Relaxed structures from a DFT study of an adatom of Hf on free-standing monolayer 2H-WSe2

They can include metastable forms and reference structures, such as a clean host or a free molecule. Learned potentials proposed many of the starting structures, and made any amorphous part.

A slab (HfSe72W36, charge -2, net moment 2 μB), relaxed in rev-vdW-DF2:
109
Lattice="19.8263 0 0 -9.9132 17.1701 0 0 0 19" pbc="T T F"
Se 6.603 1.893 7.14
Se 9.92 1.893 7.14
Se 4.95 4.765 7.123
Se 8.262 4.763 7.11
Se 11.574 4.765 7.123
Se 3.289 7.634 7.14
Se 6.604 7.635 7.11
Se 9.92 7.635 7.11
Se 13.235 7.634 7.14
Se 4.947 10.506 7.14
Se 8.262 10.502 7.123
Se 11.576 10.506 7.14
Se 3.289 1.898 7.182
Se 13.235 1.898 7.182
Se 1.636 4.761 7.182
Se 14.888 4.76 7.182
Se -3.289 7.606 7.175
Se -0.014 7.606 7.175
Se -4.95 10.496 7.158
Se -1.652 10.485 7.169
Se 1.647 10.496 7.159
Se -6.622 13.38 7.174
Se -3.31 13.359 7.169
Se 0.008 13.359 7.17
Se 3.319 13.38 7.174
Se 6.609 13.374 7.182
Se 9.915 13.374 7.181
Se -4.985 16.216 7.174
Se -1.651 16.21 7.159
Se 1.682 16.217 7.175
Se -0.001 1.908 7.262
Se 16.524 1.907 7.262
Se -1.652 4.649 7.32
Se 8.261 16.218 7.261
Se -8.365 16.277 7.32
Se 5.061 16.278 7.32
W 4.97 2.872 8.824
W 8.262 2.864 8.803
W 11.553 2.872 8.825
W 3.32 5.73 8.824
W 6.615 5.727 8.791
W 9.908 5.727 8.791
W 13.203 5.73 8.824
W -4.947 8.587 8.837
W 1.644 8.587 8.837
W 4.958 8.585 8.803
W 8.262 8.579 8.791
W 11.565 8.585 8.803
W -3.303 11.448 8.844
W 0 11.448 8.844
W 6.612 11.431 8.824
W 9.912 11.431 8.824
W -6.603 11.454 8.837
W 3.3 11.454 8.837
W -1.652 14.308 8.844
W -3.307 17.162 8.838
W 0.004 17.162 8.838
W 3.331 0.022 8.888
W 13.193 0.023 8.889
W 1.707 2.892 8.892
W 14.818 2.892 8.892
W 0.032 5.735 8.888
W 16.491 5.735 8.889
W -1.652 8.581 8.858
W 8.262 14.248 8.891
W -4.96 14.311 8.858
W 1.657 14.311 8.859
W 4.963 14.276 8.888
W 11.56 14.276 8.888
W 16.7 0.102 9.008
W 19.65 0.102 9.008
W 18.174 2.657 9.009
Se 6.627 1.918 10.498
Se 9.897 1.918 10.498
Se -1.652 4.742 10.549
Se 4.986 4.787 10.496
Se 8.262 4.778 10.474
Se 11.537 4.787 10.496
Se 3.322 7.642 10.498
Se 6.616 7.628 10.474
Se 9.907 7.628 10.474
Se 13.201 7.642 10.498
Se -4.959 10.492 10.519
Se -1.652 10.498 10.528
Se 1.656 10.492 10.519
Se 4.957 10.474 10.498
Se 8.262 10.46 10.496
Se 11.566 10.474 10.498
Se -6.596 13.341 10.55
Se -3.3 13.352 10.528
Se -0.003 13.352 10.529
Se -8.285 16.23 10.548
Se -1.652 16.22 10.519
Se 4.981 16.231 10.549
Se 3.382 1.927 10.556
Se 13.141 1.927 10.556
Se 1.707 4.827 10.555
Se 14.816 4.827 10.556
Se -3.31 7.65 10.55
Se 0.006 7.649 10.55
Se 3.292 13.341 10.55
Se 6.587 13.279 10.555
Se 9.936 13.28 10.555
Se -4.938 16.212 10.55
Se 1.634 16.212 10.551
Se 0.274 2.067 10.886
Se 16.249 2.066 10.889
Se 8.261 15.903 10.884
Hf 18.176 0.955 11.89

A slab (HfSe162W81, charge -2, net moment 2 μB), relaxed in r2SCAN+rVV10:
244
Lattice="29.6926 0 0 -14.8463 25.7145 0 0 0 19" pbc="T T F"
Se 9.892 1.894 7.13
Se 13.197 1.895 7.12
Se 16.502 1.894 7.13
Se 8.241 4.754 7.128
Se 11.545 4.754 7.11
Se 14.849 4.754 7.11
Se 18.153 4.754 7.128
Se 6.588 7.617 7.128
Se 9.892 7.616 7.106
Se 13.197 7.616 7.099
Se 16.502 7.616 7.106
Se 19.806 7.617 7.128
Se 4.937 10.477 7.131
Se 8.24 10.478 7.11
Se 11.544 10.478 7.099
Se 14.85 10.478 7.099
Se 18.154 10.478 7.11
Se 21.457 10.477 7.13
Se -6.589 13.332 7.136
Se -3.295 13.325 7.147
Se -0.004 13.325 7.147
Se 3.291 13.332 7.136
Se 6.59 13.339 7.12
Se 9.892 13.34 7.11
Se 13.197 13.34 7.106
Se 16.502 13.34 7.11
Se 19.804 13.339 7.12
Se -8.244 16.199 7.135
Se -4.946 16.192 7.138
Se -1.649 16.189 7.14
Se 1.648 16.192 7.138
Se 4.945 16.199 7.135
Se 8.242 16.201 7.13
Se 11.544 16.201 7.128
Se 14.85 16.201 7.128
Se 18.152 16.201 7.13
Se -3.301 19.049 7.14
Se 0.002 19.049 7.14
Se -6.603 19.055 7.147
Se 3.304 19.055 7.147
Se -4.958 21.906 7.147
Se -1.649 21.903 7.138
Se 1.659 21.906 7.147
Se -3.304 24.755 7.135
Se 0.006 24.755 7.135
Se 3.282 1.897 7.229
Se 6.586 1.893 7.167
Se 19.808 1.893 7.167
Se 23.112 1.897 7.229
Se 1.634 4.751 7.229
Se 4.939 4.756 7.16
Se 21.455 4.756 7.16
Se 24.76 4.751 7.229
Se -3.283 7.584 7.204
Se -0.015 7.584 7.204
Se 3.283 7.614 7.168
Se 23.111 7.614 7.168
Se -4.936 10.461 7.159
Se -1.649 10.453 7.177
Se 1.637 10.461 7.159
Se -9.904 19.066 7.159
Se 6.605 19.066 7.159
Se 9.894 19.064 7.167
Se 13.197 19.06 7.16
Se 16.5 19.064 7.167
Se -11.57 21.936 7.203
Se -8.267 21.917 7.176
Se 4.969 21.916 7.176
Se 8.271 21.936 7.203
Se 11.549 21.924 7.229
Se 14.845 21.924 7.229
Se -9.936 24.767 7.203
Se -6.617 24.759 7.159
Se 3.318 24.759 7.159
Se 6.637 24.767 7.203
Se 0.005 1.909 7.309
Se 26.388 1.908 7.308
Se 13.197 24.756 7.308
Se -1.649 4.636 7.368
Se -13.305 24.826 7.368
Se 10.007 24.825 7.368
W 4.968 2.869 8.847
W 8.259 2.857 8.803
W 11.55 2.854 8.782
W 14.844 2.854 8.782
W 18.135 2.857 8.802
W 21.426 2.869 8.847
W 3.319 5.725 8.848
W 6.608 5.72 8.801
W 9.902 5.715 8.776
W 13.197 5.713 8.767
W 16.492 5.715 8.776
W 19.786 5.72 8.801
W 23.075 5.725 8.847
W -4.94 8.575 8.843
W 1.641 8.575 8.843
W 4.954 8.582 8.803
W 8.251 8.575 8.776
W 11.548 8.572 8.762
W 14.846 8.572 8.762
W 18.143 8.575 8.776
W 21.44 8.581 8.803
W -6.596 11.432 8.805
W -3.299 11.432 8.824
W 0 11.432 8.824
W 3.297 11.432 8.805
W 6.597 11.433 8.783
W 9.897 11.429 8.768
W 13.197 11.428 8.762
W 16.497 11.429 8.768
W 19.797 11.433 8.783
W -8.244 14.288 8.793
W -4.946 14.288 8.804
W -1.649 14.288 8.809
W 1.647 14.288 8.804
W 4.946 14.288 8.793
W 8.244 14.285 8.783
W 11.546 14.282 8.776
W 14.848 14.282 8.776
W 18.15 14.285 8.783
W -9.893 17.143 8.805
W -6.595 17.144 8.804
W -3.298 17.144 8.803
W -0.001 17.144 8.803
W 3.296 17.144 8.804
W 6.594 17.143 8.804
W 9.892 17.134 8.803
W 13.197 17.133 8.801
W 16.502 17.134 8.803
W -11.54 20.007 8.843
W -8.245 19.998 8.824
W -4.947 20 8.809
W -1.649 19.999 8.803
W 1.648 20 8.809
W 4.946 19.998 8.824
W 8.241 20.006 8.842
W 11.548 19.978 8.847
W 14.846 19.978 8.847
W -6.595 22.856 8.824
W -3.298 22.854 8.804
W -0.001 22.854 8.804
W 3.296 22.856 8.824
W -8.25 25.706 8.843
W -4.947 25.711 8.805
W -1.649 25.711 8.793
W 1.648 25.711 8.804
W 4.951 25.705 8.842
W 3.331 0.023 8.914
W 23.063 0.022 8.914
W 1.709 2.892 8.925
W 24.685 2.891 8.925
W 0.036 5.731 8.915
W 26.359 5.731 8.914
W -1.649 8.568 8.866
W 9.901 22.819 8.914
W 13.197 22.79 8.924
W 16.493 22.819 8.914
W -9.9 22.859 8.866
W 6.602 22.859 8.865
W 26.584 0.11 9.035
W 29.503 0.11 9.035
W 28.043 2.638 9.036
Se 13.197 1.907 10.45
Se 11.553 4.766 10.438
Se 14.841 4.766 10.438
Se 9.906 7.624 10.434
Se 13.197 7.622 10.427
Se 16.488 7.624 10.434
Se 8.255 10.479 10.438
Se 11.55 10.475 10.427
Se 14.844 10.475 10.427
Se 18.139 10.479 10.438
Se 6.601 13.332 10.45
Se 9.899 13.326 10.438
Se 13.197 13.324 10.434
Se 16.495 13.326 10.438
Se 19.793 13.332 10.45
Se 6.634 1.912 10.491
Se 9.913 1.908 10.461
Se 16.481 1.908 10.46
Se 19.76 1.912 10.491
Se 4.988 4.785 10.499
Se 8.267 4.771 10.456
Se 18.127 4.771 10.456
Se 21.406 4.785 10.499
Se -3.306 7.65 10.549
Se 0.007 7.65 10.549
Se 3.323 7.646 10.492
Se 6.616 7.631 10.456
Se 19.778 7.631 10.456
Se 23.071 7.646 10.491
Se -4.956 10.492 10.488
Se -1.649 10.496 10.5
Se 1.657 10.492 10.488
Se 4.959 10.488 10.461
Se 21.435 10.488 10.461
Se -6.601 13.339 10.464
Se -3.3 13.344 10.477
Se 0.002 13.344 10.477
Se 3.302 13.339 10.464
Se -8.245 16.186 10.464
Se -4.947 16.192 10.468
Se -1.649 16.194 10.469
Se 1.648 16.192 10.468
Se 4.946 16.186 10.464
Se 8.243 16.176 10.461
Se 11.545 16.17 10.456
Se 14.849 16.17 10.456
Se 18.15 16.176 10.461
Se -9.888 19.034 10.488
Se -6.59 19.042 10.477
Se -3.296 19.046 10.469
Se -0.003 19.046 10.469
Se 3.291 19.042 10.477
Se 6.589 19.034 10.487
Se 9.886 19.014 10.491
Se 13.197 19.003 10.499
Se 16.508 19.014 10.491
Se -11.524 21.884 10.549
Se -8.23 21.895 10.5
Se -4.939 21.901 10.477
Se -1.649 21.903 10.468
Se 1.64 21.901 10.477
Se 4.932 21.895 10.499
Se 8.225 21.884 10.548
Se -9.867 24.753 10.549
Se -6.581 24.761 10.487
Se -3.293 24.762 10.464
Se -0.006 24.762 10.464
Se 3.282 24.761 10.487
Se 6.568 24.753 10.548
Se 3.386 1.924 10.566
Se 23.008 1.924 10.565
Se -1.649 4.735 10.555
Se 1.71 4.827 10.566
Se 24.684 4.827 10.566
Se 11.521 21.821 10.565
Se 14.873 21.821 10.565
Se -13.22 24.776 10.554
Se 9.921 24.776 10.554
Se 0.276 2.065 10.921
Se 26.118 2.064 10.921
Se 13.197 24.446 10.917
Hf 28.044 0.953 11.901
